Relaxed structures from a DFT study of the hcp Ru(0001) / L12 Al3Lu(111) junction

They can include metastable forms and reference structures, such as a clean host or a free molecule. Learned potentials proposed many of the starting structures, and made any amorphous part.

The stack (45 Al, 15 Lu and 65 Ru atoms), relaxed in r2SCAN under constraints:
125
Lattice="9.97 0 0 -4.985 8.6342 0 0 0 34" pbc="T T F"
Ru 5.752 0.221 6.5
Ru 3.068 0.886 6.5
Ru 0.383 1.55 6.5
Ru 7.669 2.214 6.5
Ru 4.985 2.878 6.5
Ru 2.301 3.542 6.5
Ru -0.383 4.206 6.5
Ru 6.902 4.871 6.5
Ru 4.218 5.535 6.5
Ru 1.534 6.199 6.5
Ru -1.15 6.863 6.5
Ru -3.835 7.527 6.5
Ru 3.451 8.191 6.5
Ru 0 0 8.605
Ru 7.286 0.664 8.605
Ru 4.602 1.328 8.605
Ru 1.917 1.993 8.605
Ru -0.767 2.657 8.605
Ru 6.519 3.321 8.605
Ru 3.835 3.985 8.605
Ru 1.15 4.649 8.605
Ru -1.534 5.313 8.605
Ru 5.752 5.978 8.605
Ru 3.068 6.642 8.605
Ru 0.383 7.306 8.605
Ru -2.301 7.97 8.605
Ru 5.747 0.215 10.727
Ru 3.075 0.884 10.727
Ru 0.377 1.547 10.713
Ru 7.67 2.22 10.713
Ru 5.004 2.867 10.705
Ru 2.293 3.528 10.709
Ru -0.379 4.201 10.713
Ru 6.918 4.871 10.709
Ru 4.217 5.535 10.699
Ru 1.514 6.187 10.705
Ru -1.153 6.87 10.727
Ru -3.835 7.55 10.705
Ru 3.442 8.204 10.709
Ru 9.938 0.007 12.818
Ru 7.28 0.678 12.817
Ru 4.626 1.329 12.832
Ru 1.908 1.979 12.817
Ru -0.768 2.656 12.818
Ru 6.541 3.344 12.816
Ru 3.843 3.942 12.774
Ru 1.16 4.618 12.818
Ru -1.519 5.311 12.817
Ru 5.782 6.008 12.772
Ru 3.024 6.654 12.774
Ru 0.37 7.284 12.832
Ru -2.316 7.991 12.832
Ru 4.217 5.536 14.675
Ru 5.758 0.173 14.92
Ru 3.111 0.915 14.921
Ru 0.364 1.505 14.913
Ru 7.642 2.257 14.912
Ru 5.024 2.929 14.89
Ru 2.393 3.486 14.926
Ru -0.334 4.211 14.912
Ru 6.902 4.981 14.923
Ru 1.553 6.144 14.892
Ru -1.196 6.885 14.921
Ru -3.896 7.537 14.892
Ru 3.358 8.139 14.927
Al 1.737 1.233 17.035
Al 6.733 1.203 17.035
Al 6.583 3.832 17.035
Al 1.581 4.343 17.045
Al -0.766 5.537 17.034
Al 4.517 8.428 17.041
Al 3.967 2.654 17.117
Al -3.114 6.755 17.114
Al 1.858 7.197 17.119
Lu 4.231 5.537 17.233
Lu -0.758 2.66 17.259
Lu -0.757 8.416 17.296
Al 3.381 1.235 19.641
Al 8.401 1.209 19.631
Lu 5.862 2.638 19.59
Al 0.907 2.68 19.63
Al -1.606 4.087 19.633
Al 3.38 4.118 19.628
Al 5.883 5.511 19.629
Lu 0.901 5.57 19.593
Al -1.593 6.954 19.642
Al 3.424 6.981 19.627
Lu -4.05 8.401 19.591
Al 0.927 8.42 19.641
Al 0.076 1.221 22.049
Lu 2.567 2.661 22.041
Al 7.554 2.656 22.048
Al 0.072 4.097 22.049
Al 5.054 4.1 22.046
Lu -2.418 5.533 22.042
Al 2.574 5.54 22.046
Al 5.06 6.968 22.046
Lu 2.571 8.414 22.041
Al 5.062 1.225 22.057
Al 0.079 6.97 22.057
Al -2.422 8.413 22.056
Al 1.738 1.219 24.48
Al 6.723 1.219 24.48
Lu -0.755 2.658 24.48
Al 4.23 2.658 24.48
Al 1.738 4.097 24.48
Al 6.723 4.097 24.48
Al -0.755 5.536 24.48
Lu 4.23 5.536 24.48
Al -3.247 6.975 24.48
Al 1.738 6.975 24.48
Lu -0.755 8.414 24.48
Al 4.23 8.414 24.48
Al 3.4 1.219 26.901
Al 8.385 1.219 26.901
Al 0.907 2.658 26.901
Lu 5.892 2.658 26.901
Al -1.585 4.097 26.901
Al 3.4 4.097 26.901
Lu 0.907 5.536 26.901
Al 5.892 5.536 26.901
Al -1.585 6.975 26.901
Al 3.4 6.975 26.901
Lu -4.078 8.414 26.901
Al 0.907 8.414 26.901

The stack (45 Al, 15 Lu and 65 Ru atoms), relaxed in r2SCAN under constraints:
125
Lattice="9.97 0 0 -4.985 8.6342 0 0 0 34" pbc="T T F"
Ru 5.752 0.221 6.5
Ru 3.068 0.886 6.5
Ru 0.383 1.55 6.5
Ru 7.669 2.214 6.5
Ru 4.985 2.878 6.5
Ru 2.301 3.542 6.5
Ru -0.383 4.206 6.5
Ru 6.902 4.871 6.5
Ru 4.218 5.535 6.5
Ru 1.534 6.199 6.5
Ru -1.15 6.863 6.5
Ru -3.835 7.527 6.5
Ru 3.451 8.191 6.5
Ru 0 0 8.605
Ru 7.286 0.664 8.605
Ru 4.602 1.328 8.605
Ru 1.917 1.993 8.605
Ru -0.767 2.657 8.605
Ru 6.519 3.321 8.605
Ru 3.835 3.985 8.605
Ru 1.15 4.649 8.605
Ru -1.534 5.313 8.605
Ru 5.752 5.978 8.605
Ru 3.068 6.642 8.605
Ru 0.383 7.306 8.605
Ru -2.301 7.97 8.605
Ru 5.762 0.208 10.715
Ru 3.074 0.878 10.706
Ru 0.387 1.563 10.71
Ru 7.667 2.214 10.708
Ru 4.984 2.866 10.717
Ru 2.293 3.546 10.715
Ru -0.394 4.208 10.717
Ru 6.883 4.871 10.716
Ru 4.219 5.538 10.72
Ru 1.535 6.197 10.721
Ru -1.156 6.862 10.709
Ru -3.838 7.528 10.71
Ru 3.455 8.189 10.716
Ru 0.019 0.024 12.791
Ru 7.303 0.67 12.82
Ru 4.605 1.28 12.808
Ru 1.943 1.988 12.791
Ru -0.775 2.667 12.82
Ru 6.511 3.302 12.82
Ru 3.827 3.98 12.797
Ru 1.13 4.658 12.821
Ru -1.579 5.326 12.81
Ru 5.734 5.999 12.832
Ru 3.071 6.634 12.83
Ru 0.367 7.28 12.821
Ru -2.307 7.96 12.803
Ru 4.95 2.818 14.837
Ru 5.86 0.121 14.872
Ru 3.088 0.865 14.905
Ru 0.436 1.643 14.862
Ru 7.661 2.214 14.898
Ru 2.271 3.558 14.865
Ru -0.473 4.274 14.856
Ru 6.772 4.841 14.904
Ru 4.179 5.47 14.896
Ru -1.18 6.872 14.931
Ru -3.834 7.623 14.924
Ru 3.532 8.185 14.872
Ru 1.551 6.167 14.959
Al -0.022 0.659 17.034
Al 2.682 2.237 16.988
Al 2.711 5.055 17.017
Al -2.339 8.021 17.026
Al 5.309 3.794 17.051
Al -2.117 5.165 17.064
Al 0.206 6.556 17.084
Al 2.52 7.961 17.099
Lu 5.114 0.909 17.263
Lu 0.249 3.559 17.291
Lu 5.17 6.537 17.282
Al 7.648 2.281 17.375
Al 3.513 0.792 19.649
Lu 3.526 3.664 19.559
Al 1.028 5.091 19.64
Al 3.499 6.53 19.642
Lu -1.459 6.556 19.6
Al -3.959 7.986 19.625
Al 1.018 7.98 19.609
Lu 8.509 0.76 19.652
Al 1.038 2.205 19.67
Al 6.023 2.233 19.672
Al -1.449 3.661 19.664
Al 6.027 5.104 19.654
Lu 1.848 6.541 22.05
Lu 1.853 0.776 22.056
Al 6.833 0.784 22.076
Al -0.636 2.221 22.081
Al 4.34 2.234 22.072
Al 1.856 3.658 22.057
Lu 6.842 3.662 22.063
Al -0.637 5.101 22.067
Al 4.343 5.095 22.057
Al -3.131 6.536 22.064
Al -0.641 7.98 22.057
Al 4.346 7.967 22.073
Al 0.184 0.777 24.497
Lu 5.169 0.777 24.497
Al 2.677 2.216 24.497
Al 7.662 2.216 24.497
Lu 0.184 3.655 24.497
Al 5.169 3.655 24.497
Al -2.308 5.094 24.497
Al 2.677 5.094 24.497
Al 0.184 6.533 24.497
Lu 5.169 6.533 24.497
Al -2.308 7.972 24.497
Al 2.677 7.972 24.497
Al 3.508 0.777 26.918
Lu 8.493 0.777 26.918
Al 1.015 2.216 26.918
Al 6 2.216 26.918
Al -1.477 3.655 26.918
Lu 3.508 3.655 26.918
Al 1.015 5.094 26.918
Al 6 5.094 26.918
Lu -1.477 6.533 26.918
Al 3.508 6.533 26.918
Al -3.97 7.972 26.918
Al 1.015 7.972 26.918

One of the parted halves (65 Ru atoms), relaxed in r2SCAN with the first 26 atoms held:
65
Lattice="9.97 0 0 -4.985 8.6342 0 0 0 34" pbc="T T F"
Ru 5.752 0.221 6.5
Ru 3.068 0.886 6.5
Ru 0.383 1.55 6.5
Ru 7.669 2.214 6.5
Ru 4.985 2.878 6.5
Ru 2.301 3.542 6.5
Ru -0.383 4.206 6.5
Ru 6.902 4.871 6.5
Ru 4.218 5.535 6.5
Ru 1.534 6.199 6.5
Ru -1.15 6.863 6.5
Ru -3.835 7.527 6.5
Ru 3.451 8.191 6.5
Ru 0 0 8.605
Ru 7.286 0.664 8.605
Ru 4.602 1.328 8.605
Ru 1.917 1.993 8.605
Ru -0.767 2.657 8.605
Ru 6.519 3.321 8.605
Ru 3.835 3.985 8.605
Ru 1.15 4.649 8.605
Ru -1.534 5.313 8.605
Ru 5.752 5.978 8.605
Ru 3.068 6.642 8.605
Ru 0.383 7.306 8.605
Ru -2.301 7.97 8.605
Ru 5.75 0.221 10.711
Ru 3.065 0.885 10.711
Ru 0.381 1.55 10.711
Ru 7.667 2.213 10.711
Ru 4.982 2.878 10.711
Ru 2.298 3.542 10.711
Ru -0.386 4.206 10.711
Ru 6.899 4.871 10.711
Ru 4.215 5.535 10.711
Ru 1.531 6.199 10.712
Ru -1.153 6.863 10.711
Ru -3.837 7.527 10.712
Ru 3.448 8.191 10.711
Ru -0.001 0 12.834
Ru 7.285 0.665 12.836
Ru 4.601 1.328 12.834
Ru 1.916 1.994 12.835
Ru -0.768 2.657 12.834
Ru 6.518 3.322 12.834
Ru 3.834 3.986 12.835
Ru 1.15 4.649 12.835
Ru -1.534 5.314 12.835
Ru 5.75 5.978 12.835
Ru 3.067 6.642 12.835
Ru 0.382 7.307 12.834
Ru -2.301 7.971 12.835
Ru 3.061 0.889 14.85
Ru 7.666 2.216 14.85
Ru 2.301 3.545 14.85
Ru -0.384 4.207 14.85
Ru 6.9 4.874 14.85
Ru -1.153 6.86 14.85
Ru 3.448 8.192 14.85
Ru 5.754 0.223 14.85
Ru 0.382 1.548 14.85
Ru 4.985 2.876 14.851
Ru 4.215 5.534 14.85
Ru 1.531 6.202 14.851
Ru -3.832 7.53 14.85

One of the parted halves (45 Al and 15 Lu atoms), relaxed in r2SCAN with the first 24 atoms held:
60
Lattice="9.97 0 0 -4.985 8.6342 0 0 0 34" pbc="T T F"
Al 1.738 1.219 24.48
Al 6.723 1.219 24.48
Lu -0.755 2.658 24.48
Al 4.23 2.658 24.48
Al 1.738 4.097 24.48
Al 6.723 4.097 24.48
Al -0.755 5.536 24.48
Lu 4.23 5.536 24.48
Al -3.247 6.975 24.48
Al 1.738 6.975 24.48
Lu -0.755 8.414 24.48
Al 4.23 8.414 24.48
Al 3.4 1.219 26.901
Al 8.385 1.219 26.901
Al 0.907 2.658 26.901
Lu 5.892 2.658 26.901
Al -1.585 4.097 26.901
Al 3.4 4.097 26.901
Lu 0.907 5.536 26.901
Al 5.892 5.536 26.901
Al -1.585 6.975 26.901
Al 3.4 6.975 26.901
Lu -4.078 8.414 26.901
Al 0.907 8.414 26.901
Al 6.747 1.185 17.094
Al 1.763 1.252 17.094
Al 4.198 2.657 17.086
Al 1.762 4.063 17.094
Al 6.748 4.13 17.094
Al -0.787 5.535 17.086
Al -3.223 6.942 17.094
Al 1.763 7.008 17.094
Al 4.198 8.414 17.085
Lu -0.749 2.657 17.221
Lu 4.236 5.535 17.222
Lu -0.749 8.414 17.221
Al 3.392 1.236 19.59
Al 8.377 1.201 19.59
Al 0.928 2.658 19.593
Lu 5.894 2.658 19.645
Al -1.593 4.114 19.59
Al 3.392 4.079 19.591
Lu 0.909 5.536 19.645
Al 5.913 5.536 19.593
Al -1.593 6.957 19.59
Al 3.392 6.992 19.59
Lu -4.076 8.414 19.646
Al 0.928 8.414 19.593
Lu 2.571 2.658 22.039
Lu -2.414 5.536 22.039
Lu 2.571 8.414 22.039
Al 0.075 1.222 22.053
Al 5.06 1.215 22.053
Al 7.56 2.658 22.052
Al 0.076 4.093 22.053
Al 5.06 4.1 22.053
Al 2.575 5.536 22.052
Al 0.075 6.979 22.053
Al 5.06 6.971 22.053
Al -2.41 8.414 22.052
